Relaxed structures from a DFT study of Al(CH3CH(CH2)CH3)2(EtCp) adsorbed on Al/Ni-terminated NiAl(110)

They can include metastable forms and reference structures, such as a clean host or a free molecule. Learned potentials proposed many of the starting structures, and made any amorphous part.

A slab (Al57C15H27Ni56), relaxed in rev-vdW-DF2 with the first 56 atoms held:
155
Lattice="14.112 0 0 -4.704 11.6418 0 0 0 27.5" pbc="T T F"
Ni 0 0 6
Ni 7.056 0 6
Al 4.704 0.832 6
Al 11.76 0.832 6
Ni 2.352 1.663 6
Ni 9.408 1.663 6
Al 0 2.495 6
Al 7.056 2.495 6
Ni 4.704 3.326 6
Ni 11.76 3.326 6
Al 2.352 4.158 6
Al 9.408 4.158 6
Ni 0 4.989 6
Ni 7.056 4.989 6
Al -2.352 5.821 6
Al 4.704 5.821 6
Ni 2.352 6.652 6
Ni 9.408 6.652 6
Al 0 7.484 6
Al 7.056 7.484 6
Ni -2.352 8.316 6
Ni 4.704 8.316 6
Al 2.352 9.147 6
Al 9.408 9.147 6
Ni 0 9.979 6
Ni 7.056 9.979 6
Al -2.352 10.81 6
Al 4.704 10.81 6
Ni 3.528 0 8.037
Ni 10.584 0 8.037
Al 1.176 0.832 8.037
Al 8.232 0.832 8.037
Ni 5.88 1.663 8.037
Ni 12.936 1.663 8.037
Al 3.528 2.495 8.037
Al 10.584 2.495 8.037
Ni 1.176 3.326 8.037
Ni 8.232 3.326 8.037
Al -1.176 4.158 8.037
Al 5.88 4.158 8.037
Ni 3.528 4.989 8.037
Ni 10.584 4.989 8.037
Al 1.176 5.821 8.037
Al 8.232 5.821 8.037
Ni -1.176 6.652 8.037
Ni 5.88 6.652 8.037
Al 3.528 7.484 8.037
Al 10.584 7.484 8.037
Ni 1.176 8.316 8.037
Ni 8.232 8.316 8.037
Al -1.176 9.147 8.037
Al 5.88 9.147 8.037
Ni -3.528 9.979 8.037
Ni 3.528 9.979 8.037
Al 1.176 10.81 8.037
Al 8.232 10.81 8.037
Ni 7.055 0.02 10.047
Al 11.759 0.818 10.049
Ni 9.406 1.659 10.04
Al 7.066 2.499 10.049
Ni 4.717 3.327 10.017
Ni 11.75 3.308 10.046
Al 2.358 4.165 10.049
Ni -0.002 4.989 10.04
Ni 9.399 6.638 10.031
Ni 2.355 6.665 10.046
Ni 4.709 8.317 10.043
Ni 7.06 9.96 10.027
Al 4.705 0.836 10.099
Ni 2.365 1.648 10.09
Al 0 2.499 10.065
Al 9.404 4.145 10.082
Ni 7.066 4.977 10.057
Al 4.704 5.828 10.062
Al 11.75 5.803 10.064
Al 0.007 7.475 10.062
Al 7.055 7.473 10.055
Ni -2.363 8.321 10.07
Al 9.425 9.145 10.113
Al 2.355 9.155 10.058
Ni -0.015 10.002 10.067
Al -2.358 10.808 10.131
Al 4.71 10.802 10.061
Ni -4.679 11.632 10.096
Ni 12.908 1.648 11.971
Ni 5.951 1.724 12.029
Ni 1.199 3.367 11.974
Ni 10.582 4.942 12.009
Ni 3.513 5.015 11.983
Ni -1.182 6.616 11.981
Ni 5.887 6.659 11.989
Ni 1.199 8.322 11.991
Ni 8.195 8.259 11.989
Ni 3.548 9.962 11.988
Ni 5.892 11.625 11.987
Ni 3.555 0.007 12.121
Al 3.576 2.545 12.136
Ni 8.199 3.275 12.058
Al 5.847 4.198 12.143
Al 10.562 7.401 12.139
Al -1.131 9.067 12.103
Al 1.226 10.812 12.147
Al 8.205 10.774 12.114
Al 8.274 0.791 12.152
Al 1.149 0.922 12.203
Al 10.567 2.472 12.21
Al -1.168 4.134 12.193
Al 1.17 5.837 12.201
Al 8.234 5.787 12.203
Al 3.538 7.486 12.206
Al 5.884 9.139 12.214
Ni -3.507 9.927 12.204
C -2.198 10.147 14.061
Al 7.016 2.518 14.195
C -1.602 11.483 14.166
C -3.609 10.254 14.35
H 13.09 1.02 14.422
H -1.628 9.255 14.359
C 2.012 0.717 14.56
H -0.6 11.618 14.58
H 6.025 4.944 14.659
H 9.881 9.415 14.654
C -3.876 11.624 14.724
H 2.131 1.765 14.838
H 6.979 0.011 14.93
H 9.429 0.417 14.982
H 7.719 10.352 15.146
C 13.647 0.521 15.249
C 6.518 4.157 15.264
C 7.371 0.937 15.39
H 3.765 3.883 15.415
H 4.488 2.267 15.606
H 7.489 4.604 15.562
H 9.483 2.775 15.749
C 8.814 0.69 15.865
C 8.038 11.109 15.882
H -0.243 1.328 15.968
C 4.323 3.234 16.113
H 6.738 1.121 16.284
H 7.128 11.578 16.276
H 3.766 10.239 16.374
C 9.421 1.953 16.483
C 5.651 3.889 16.505
H 4.849 5.906 16.669
H 8.542 10.585 16.709
C 4.158 11.154 16.844
H 10.44 1.773 16.86
H 3.685 3.046 16.991
H 6.193 3.19 17.169
H 5.183 10.945 17.189
H 8.809 2.306 17.33
C 5.399 5.181 17.292
H 6.347 5.65 17.595
H 3.542 11.368 17.733
H 4.804 4.992 18.199

A slab (Al57C15H27Ni56), relaxed in rev-vdW-DF2 with the first 56 atoms held:
155
Lattice="14.112 0 0 -4.704 11.6418 0 0 0 27.5" pbc="T T F"
Ni 0 0 6
Ni 7.056 0 6
Al 4.704 0.832 6
Al 11.76 0.832 6
Ni 2.352 1.663 6
Ni 9.408 1.663 6
Al 0 2.495 6
Al 7.056 2.495 6
Ni 4.704 3.326 6
Ni 11.76 3.326 6
Al 2.352 4.158 6
Al 9.408 4.158 6
Ni 0 4.989 6
Ni 7.056 4.989 6
Al -2.352 5.821 6
Al 4.704 5.821 6
Ni 2.352 6.652 6
Ni 9.408 6.652 6
Al 0 7.484 6
Al 7.056 7.484 6
Ni -2.352 8.316 6
Ni 4.704 8.316 6
Al 2.352 9.147 6
Al 9.408 9.147 6
Ni 0 9.979 6
Ni 7.056 9.979 6
Al -2.352 10.81 6
Al 4.704 10.81 6
Ni 3.528 0 8.037
Ni 10.584 0 8.037
Al 1.176 0.832 8.037
Al 8.232 0.832 8.037
Ni 5.88 1.663 8.037
Ni 12.936 1.663 8.037
Al 3.528 2.495 8.037
Al 10.584 2.495 8.037
Ni 1.176 3.326 8.037
Ni 8.232 3.326 8.037
Al -1.176 4.158 8.037
Al 5.88 4.158 8.037
Ni 3.528 4.989 8.037
Ni 10.584 4.989 8.037
Al 1.176 5.821 8.037
Al 8.232 5.821 8.037
Ni -1.176 6.652 8.037
Ni 5.88 6.652 8.037
Al 3.528 7.484 8.037
Al 10.584 7.484 8.037
Ni 1.176 8.316 8.037
Ni 8.232 8.316 8.037
Al -1.176 9.147 8.037
Al 5.88 9.147 8.037
Ni -3.528 9.979 8.037
Ni 3.528 9.979 8.037
Al 1.176 10.81 8.037
Al 8.232 10.81 8.037
Ni 2.351 1.665 10.037
Ni 9.408 1.663 10.044
Ni 4.706 3.327 10.041
Ni 11.759 3.326 10.044
Ni -0.002 4.985 10.035
Ni 7.057 4.988 10.044
Ni 2.354 6.652 10.038
Ni 9.407 6.652 10.043
Ni -2.349 8.316 10.047
Ni 4.709 8.316 10.039
Ni 7.056 9.978 10.045
Ni 2.351 11.64 10.045
Ni 9.404 11.641 10.04
Al 4.706 0.833 10.071
Al 11.759 0.832 10.076
Al -0.001 2.492 10.074
Al 7.057 2.494 10.075
Al 2.353 4.157 10.075
Al 9.408 4.157 10.076
Al 4.706 5.821 10.074
Al 11.756 5.818 10.067
Al 0 7.483 10.07
Al 7.057 7.483 10.075
Al 2.356 9.149 10.07
Al 9.406 9.145 10.072
Ni 0.002 9.979 10.056
Al -2.354 10.811 10.071
Al 4.706 10.812 10.072
Ni 3.532 -0.001 11.987
Ni 10.583 -0.001 12
Ni 5.879 1.662 12
Ni 12.935 1.664 12.001
Ni 1.174 3.32 11.999
Ni 8.231 3.325 12.001
Ni 3.53 4.989 12
Ni 10.587 4.989 11.999
Ni -1.183 6.649 11.982
Ni 5.885 6.65 11.999
Ni 1.179 8.317 11.985
Ni 8.232 8.316 12
Ni -3.532 9.977 11.993
Ni 3.531 9.98 11.993
Al 1.175 0.828 12.191
Al 8.231 0.83 12.2
Al 3.527 2.495 12.187
Al 10.583 2.494 12.201
Al -1.174 4.159 12.194
Al 5.88 4.157 12.199
Al 1.176 5.813 12.176
Al 8.235 5.82 12.2
Al 3.537 7.481 12.178
Al 10.58 7.482 12.194
Al 5.879 9.146 12.199
Al -1.184 9.153 12.224
Al 1.179 10.814 12.227
Al 8.232 10.812 12.2
H -0.742 7.413 14.759
H 3.186 0.757 14.9
H 1.84 8.251 14.876
H 5.578 1.537 15.095
H 0.884 5.726 15.144
C -0.409 8.401 15.082
C 0.971 8.837 15.177
H 1.401 3.307 15.304
H -2.313 9.55 15.306
C -1.224 9.552 15.26
H -0.997 4.1 15.388
C 0.943 10.247 15.398
C -0.396 10.683 15.459
H 1.824 10.867 15.554
C 3.819 0.429 15.749
C 4.926 1.454 15.98
H 2.704 4.29 16.015
C 1.649 3.995 16.13
C 0.732 5.222 16.124
H -1.426 5.648 16.15
H 4.502 2.449 16.173
C -0.734 4.792 16.205
H 3.14 0.404 16.622
H 5.554 1.18 16.842
H 1.55 3.444 17.081
Al 0.389 8.057 17.087
H -0.927 4.272 17.158
C 1.08 6.214 17.253
H 2.183 6.329 17.307
H -2.287 7.571 17.856
H 0.792 5.773 18.226
H -2.871 9.212 18.212
H -0.467 10.199 18.224
C -0.122 9.216 18.59
C -2.479 8.29 18.673
H 0.78 9.42 19.198
H 10.839 7.862 19.303
C -1.214 8.59 19.482
H -0.834 7.63 19.883
H -1.939 10.46 20.324
C -1.544 9.492 20.675
H -2.301 9.036 21.332
H -0.647 9.696 21.279

A slab (Al57C15H27Ni56), relaxed in rev-vdW-DF2 with the first 56 atoms held:
155
Lattice="14.112 0 0 -4.704 11.6418 0 0 0 27.5" pbc="T T F"
Ni 0 0 6
Ni 7.056 0 6
Al 4.704 0.832 6
Al 11.76 0.832 6
Ni 2.352 1.663 6
Ni 9.408 1.663 6
Al 0 2.495 6
Al 7.056 2.495 6
Ni 4.704 3.326 6
Ni 11.76 3.326 6
Al 2.352 4.158 6
Al 9.408 4.158 6
Ni 0 4.989 6
Ni 7.056 4.989 6
Al -2.352 5.821 6
Al 4.704 5.821 6
Ni 2.352 6.652 6
Ni 9.408 6.652 6
Al 0 7.484 6
Al 7.056 7.484 6
Ni -2.352 8.316 6
Ni 4.704 8.316 6
Al 2.352 9.147 6
Al 9.408 9.147 6
Ni 0 9.979 6
Ni 7.056 9.979 6
Al -2.352 10.81 6
Al 4.704 10.81 6
Ni 3.528 0 8.037
Ni 10.584 0 8.037
Al 1.176 0.832 8.037
Al 8.232 0.832 8.037
Ni 5.88 1.663 8.037
Ni 12.936 1.663 8.037
Al 3.528 2.495 8.037
Al 10.584 2.495 8.037
Ni 1.176 3.326 8.037
Ni 8.232 3.326 8.037
Al -1.176 4.158 8.037
Al 5.88 4.158 8.037
Ni 3.528 4.989 8.037
Ni 10.584 4.989 8.037
Al 1.176 5.821 8.037
Al 8.232 5.821 8.037
Ni -1.176 6.652 8.037
Ni 5.88 6.652 8.037
Al 3.528 7.484 8.037
Al 10.584 7.484 8.037
Ni 1.176 8.316 8.037
Ni 8.232 8.316 8.037
Al -1.176 9.147 8.037
Al 5.88 9.147 8.037
Ni -3.528 9.979 8.037
Ni 3.528 9.979 8.037
Al 1.176 10.81 8.037
Al 8.232 10.81 8.037
Ni 7.072 0.017 10.026
Al 11.748 0.808 10.042
Ni 9.403 1.653 10.046
Ni 4.72 3.331 10.026
Ni 11.745 3.3 10.037
Al 2.377 4.173 10.046
Ni 0.021 4.982 10.035
Ni 7.06 4.984 10.043
Al 11.751 5.801 10.047
Ni 9.387 6.635 10.018
Ni 2.369 6.665 10.043
Ni 4.711 8.319 10.039
Ni 7.052 9.957 10.024
Ni 0.03 0 10.123
Al 4.695 0.831 10.103
Ni 2.332 1.656 10.121
Al -0.007 2.501 10.065
Al 7.064 2.499 10.061
Al 9.401 4.146 10.065
Al 4.715 5.825 10.068
Al 0.007 7.484 10.05
Al 7.046 7.471 10.056
Ni -2.373 8.324 10.079
Al 9.409 9.146 10.094
Al 2.368 9.158 10.054
Ni -0.003 10.006 10.08
Al 4.709 10.808 10.066
Al -2.354 10.815 10.179
Ni 12.86 1.643 11.949
Ni 5.936 1.693 11.995
Ni 8.234 3.318 12.002
Ni 1.193 3.412 12.007
Ni 10.575 4.941 11.991
Ni 3.561 5.028 12.002
Ni -1.19 6.633 11.953
Ni 5.887 6.651 12.003
Ni 1.207 8.32 11.967
Ni 8.181 8.255 11.983
Ni 3.569 9.978 11.995
Ni 5.871 11.632 11.998
Al 3.567 2.532 12.102
Al -1.181 4.156 12.128
Al 1.167 5.855 12.147
Al 10.544 7.374 12.114
Al -1.141 9.094 12.12
Al 1.282 10.812 12.137
Al 8.186 10.78 12.122
Al 8.249 0.831 12.218
Al 1.115 0.954 12.221
Al 10.564 2.478 12.211
Al 5.895 4.162 12.204
Al 8.226 5.793 12.216
Al 3.544 7.507 12.182
Al 5.886 9.138 12.218
Ni -3.567 9.807 12.193
Ni -1.043 11.603 12.198
C -1.34 10.508 14.12
C -3.684 10.576 14.129
C 2.978 0.245 14.175
C 1.508 0.328 14.195
C -2.568 9.662 14.171
H 3.493 5.304 14.32
Al 1.072 3.455 14.36
H -1.062 7.127 14.399
H -0.39 10.16 14.53
H 3.62 1.01 14.61
H 9.477 10.299 14.591
H 10.621 7.785 14.745
H 1.019 0.973 14.939
H 12.873 2.446 14.923
H -1.275 4.196 14.964
C -2.67 8.443 15.089
H 3.484 2.972 15.241
C -0.683 3.323 15.315
H 1.33 6.123 15.262
C -1.409 7.62 15.324
C 3.277 5.115 15.401
C 2.695 3.699 15.51
H 2.664 7.191 15.738
H -0.579 8.233 15.709
H 5.346 4.536 15.772
C 2.266 6.17 15.852
H 5.032 6.275 15.997
C 4.608 5.267 16.139
H -1.613 6.832 16.065
H -3.009 8.837 16.067
H 2.43 3.491 16.565
C -0.691 3.295 16.852
H 1.993 6.022 16.911
H 13.352 1.128 17.015
H 11.32 2.758 17.047
H 11.613 4.51 17.046
H 0.894 1.792 17.067
H -0.038 4.107 17.228
H 4.476 5.099 17.221
C -0.146 1.967 17.385
C 12.009 3.544 17.397
H -0.166 1.936 18.485
H 11.992 3.548 18.498

A slab (Al57C15H27Ni56), relaxed in rev-vdW-DF2 with the first 56 atoms held:
155
Lattice="14.112 0 0 -4.704 11.6418 0 0 0 27.5" pbc="T T F"
Ni 0 0 6
Ni 7.056 0 6
Al 4.704 0.832 6
Al 11.76 0.832 6
Ni 2.352 1.663 6
Ni 9.408 1.663 6
Al 0 2.495 6
Al 7.056 2.495 6
Ni 4.704 3.326 6
Ni 11.76 3.326 6
Al 2.352 4.158 6
Al 9.408 4.158 6
Ni 0 4.989 6
Ni 7.056 4.989 6
Al -2.352 5.821 6
Al 4.704 5.821 6
Ni 2.352 6.652 6
Ni 9.408 6.652 6
Al 0 7.484 6
Al 7.056 7.484 6
Ni -2.352 8.316 6
Ni 4.704 8.316 6
Al 2.352 9.147 6
Al 9.408 9.147 6
Ni 0 9.979 6
Ni 7.056 9.979 6
Al -2.352 10.81 6
Al 4.704 10.81 6
Ni 3.528 0 8.037
Ni 10.584 0 8.037
Al 1.176 0.832 8.037
Al 8.232 0.832 8.037
Ni 5.88 1.663 8.037
Ni 12.936 1.663 8.037
Al 3.528 2.495 8.037
Al 10.584 2.495 8.037
Ni 1.176 3.326 8.037
Ni 8.232 3.326 8.037
Al -1.176 4.158 8.037
Al 5.88 4.158 8.037
Ni 3.528 4.989 8.037
Ni 10.584 4.989 8.037
Al 1.176 5.821 8.037
Al 8.232 5.821 8.037
Ni -1.176 6.652 8.037
Ni 5.88 6.652 8.037
Al 3.528 7.484 8.037
Al 10.584 7.484 8.037
Ni 1.176 8.316 8.037
Ni 8.232 8.316 8.037
Al -1.176 9.147 8.037
Al 5.88 9.147 8.037
Ni -3.528 9.979 8.037
Ni 3.528 9.979 8.037
Al 1.176 10.81 8.037
Al 8.232 10.81 8.037
Ni -0.004 0.01 10.043
Ni 9.409 1.654 10.043
Ni 4.709 3.329 10.038
Ni 7.061 4.987 10.046
Ni 2.358 6.651 10.034
Ni 9.4 6.65 10.028
Ni -2.355 8.322 10.024
Ni 4.707 8.313 10.036
Ni 0.006 9.977 10.033
Ni 7.051 9.986 10.048
Ni 2.349 11.636 10.04
Al 4.709 0.835 10.062
Al 11.761 0.836 10.091
Ni 2.345 1.664 10.066
Al 0.001 2.496 10.059
Al 7.057 2.492 10.074
Ni 11.786 3.331 10.076
Al 9.408 4.15 10.057
Al 2.354 4.159 10.071
Ni -0.019 4.975 10.093
Al -2.351 5.824 10.081
Al 4.71 5.82 10.07
Al 0.002 7.48 10.066
Al 7.056 7.485 10.075
Al 2.354 9.143 10.071
Al 9.402 9.143 10.06
Al -2.349 10.806 10.067
Al 4.701 10.807 10.075
Ni 3.544 0.005 11.976
Ni 5.876 1.654 11.995
Ni 12.995 1.7 12.045
Ni 1.161 3.312 11.989
Ni 8.242 3.325 11.995
Ni 3.546 4.989 11.996
Ni 10.568 4.979 11.97
Ni -1.147 6.648 11.995
Ni 5.885 6.643 11.998
Ni 1.177 8.304 11.991
Ni 8.232 8.322 11.998
Ni -3.528 9.957 11.972
Ni 3.521 9.969 11.998
Ni 5.859 11.624 12.015
Al 10.591 2.487 12.15
Al 1.186 0.801 12.199
Al 8.215 0.829 12.185
Al 3.542 2.509 12.178
Al 5.891 4.149 12.202
Al 1.211 5.801 12.166
Al 8.238 5.824 12.2
Al 3.535 7.481 12.191
Al 10.582 7.477 12.175
Al 5.875 9.127 12.187
Al -1.175 9.15 12.18
Al 1.177 10.8 12.203
Al 8.245 10.817 12.162
Al -1.193 4.151 12.431
H 10.734 0.125 14.116
H 2.125 0.563 14.31
H -1.207 6.594 14.428
Al -0.438 1.624 14.476
H 11.426 4.4 14.734
H 1.522 7.123 14.736
H 2.008 2.231 14.828
C -0.851 5.64 14.83
C -1.61 4.46 14.902
C 1.523 1.244 14.952
H 8.196 10.907 15.034
C 10.966 0.192 15.219
H 10.598 2.348 15.174
H 3.212 5.257 15.153
C 12.485 0.244 15.355
H 6.131 9.667 15.449
C 0.419 5.434 15.457
H 9.179 1.381 15.629
C -0.807 3.461 15.596
C 1.478 6.484 15.64
C 10.274 1.452 15.73
H 4.575 10.513 15.664
H -2.265 10.39 15.836
C 0.423 4.131 15.944
C 5.66 10.578 15.853
C 2.869 5.935 15.952
H 3.602 6.751 16.039
H -4.029 10.464 16.03
H 3.895 0.786 16.307
H 12.813 2.81 16.332
H 12.741 0.318 16.435
C 1.723 0.718 16.394
H 1.16 7.17 16.448
C -3.077 10.832 16.438
H 1.236 3.674 16.506
H 10.503 1.62 16.797
C 3.082 1.174 16.943
H 2.88 5.377 16.9
H 5.82 10.58 16.944
H 3.167 2.272 16.955
H 0.937 1.133 17.057
H -2.978 10.456 17.467
H 3.244 0.806 17.968

A slab (Al57C15H27Ni56), relaxed in rev-vdW-DF2 with the first 56 atoms held:
155
Lattice="14.112 0 0 -4.704 11.6418 0 0 0 27.5" pbc="T T F"
Ni 0 0 6
Ni 7.056 0 6
Al 4.704 0.832 6
Al 11.76 0.832 6
Ni 2.352 1.663 6
Ni 9.408 1.663 6
Al 0 2.495 6
Al 7.056 2.495 6
Ni 4.704 3.326 6
Ni 11.76 3.326 6
Al 2.352 4.158 6
Al 9.408 4.158 6
Ni 0 4.989 6
Ni 7.056 4.989 6
Al -2.352 5.821 6
Al 4.704 5.821 6
Ni 2.352 6.652 6
Ni 9.408 6.652 6
Al 0 7.484 6
Al 7.056 7.484 6
Ni -2.352 8.316 6
Ni 4.704 8.316 6
Al 2.352 9.147 6
Al 9.408 9.147 6
Ni 0 9.979 6
Ni 7.056 9.979 6
Al -2.352 10.81 6
Al 4.704 10.81 6
Ni 3.528 0 8.037
Ni 10.584 0 8.037
Al 1.176 0.832 8.037
Al 8.232 0.832 8.037
Ni 5.88 1.663 8.037
Ni 12.936 1.663 8.037
Al 3.528 2.495 8.037
Al 10.584 2.495 8.037
Ni 1.176 3.326 8.037
Ni 8.232 3.326 8.037
Al -1.176 4.158 8.037
Al 5.88 4.158 8.037
Ni 3.528 4.989 8.037
Ni 10.584 4.989 8.037
Al 1.176 5.821 8.037
Al 8.232 5.821 8.037
Ni -1.176 6.652 8.037
Ni 5.88 6.652 8.037
Al 3.528 7.484 8.037
Al 10.584 7.484 8.037
Ni 1.176 8.316 8.037
Ni 8.232 8.316 8.037
Al -1.176 9.147 8.037
Al 5.88 9.147 8.037
Ni -3.528 9.979 8.037
Ni 3.528 9.979 8.037
Al 1.176 10.81 8.037
Al 8.232 10.81 8.037
Ni 7.072 0.016 10.026
Al 11.748 0.808 10.042
Ni 9.403 1.653 10.045
Ni 4.72 3.331 10.025
Ni 11.745 3.3 10.038
Al 2.376 4.172 10.047
Ni 0.021 4.982 10.035
Ni 7.059 4.984 10.044
Al 11.751 5.802 10.047
Ni 9.386 6.635 10.018
Ni 2.369 6.664 10.044
Al 0.007 7.483 10.05
Ni 4.71 8.318 10.039
Ni 7.052 9.957 10.024
Ni 0.031 -0.001 10.124
Al 4.694 0.831 10.103
Ni 2.331 1.656 10.121
Al -0.008 2.5 10.064
Al 7.063 2.499 10.061
Al 9.401 4.146 10.065
Al 4.715 5.824 10.068
Al 7.046 7.47 10.056
Ni -2.374 8.324 10.079
Al 9.408 9.146 10.093
Al 2.368 9.158 10.054
Ni -0.002 10.005 10.08
Al 4.709 10.807 10.066
Al -2.354 10.815 10.179
Ni 12.86 1.643 11.949
Ni 5.936 1.693 11.996
Ni 8.234 3.318 12.002
Ni 1.189 3.41 12.008
Ni 10.574 4.942 11.991
Ni 3.56 5.027 12.001
Ni -1.19 6.634 11.954
Ni 5.886 6.65 12.004
Ni 1.206 8.318 11.968
Ni 8.18 8.255 11.983
Ni 3.569 9.977 11.995
Ni 5.871 11.632 11.998
Al 3.566 2.532 12.102
Al -1.182 4.157 12.127
Al 1.166 5.853 12.148
Al 10.543 7.375 12.113
Al -1.141 9.093 12.119
Al 1.282 10.812 12.138
Al 8.185 10.78 12.122
Al 8.249 0.83 12.218
Al 1.116 0.951 12.221
Al 10.563 2.478 12.21
Al 5.894 4.162 12.206
Al 8.226 5.793 12.216
Al 3.544 7.506 12.184
Al 5.886 9.137 12.218
Ni -3.569 9.81 12.192
Ni -1.041 11.6 12.2
C -1.346 10.498 14.121
C -3.689 10.583 14.128
C 2.983 0.238 14.177
C 1.512 0.332 14.196
C -2.58 9.661 14.17
H 3.442 5.298 14.341
Al 1.038 3.415 14.36
H -1.086 7.124 14.389
H -0.398 10.142 14.53
H 3.629 0.997 14.614
H 9.47 10.313 14.59
H 10.594 7.79 14.742
H 1.031 0.973 14.948
H 12.84 2.398 14.904
H -1.312 4.147 14.967
C -2.692 8.441 15.086
H 3.459 2.965 15.246
H 1.246 6.071 15.246
C -0.719 3.271 15.309
C -1.437 7.607 15.319
C 3.211 5.102 15.418
C 2.655 3.675 15.514
H -0.607 8.211 15.716
H 5.283 4.565 15.826
H 2.548 7.165 15.751
C 2.17 6.135 15.853
H 4.931 6.296 16.047
H -1.651 6.81 16.047
H -3.027 8.836 16.065
C 4.525 5.28 16.18
H 2.387 3.456 16.566
C -0.735 3.226 16.846
H 1.88 5.977 16.906
H 13.323 1.056 16.976
H 11.277 2.68 17.023
H 11.564 4.432 17.043
H 0.859 1.733 17.066
H -0.086 4.036 17.235
H 4.376 5.109 17.26
C -0.188 1.895 17.368
C 11.961 3.465 17.386
H -0.226 1.846 18.467
H 11.938 3.454 18.487
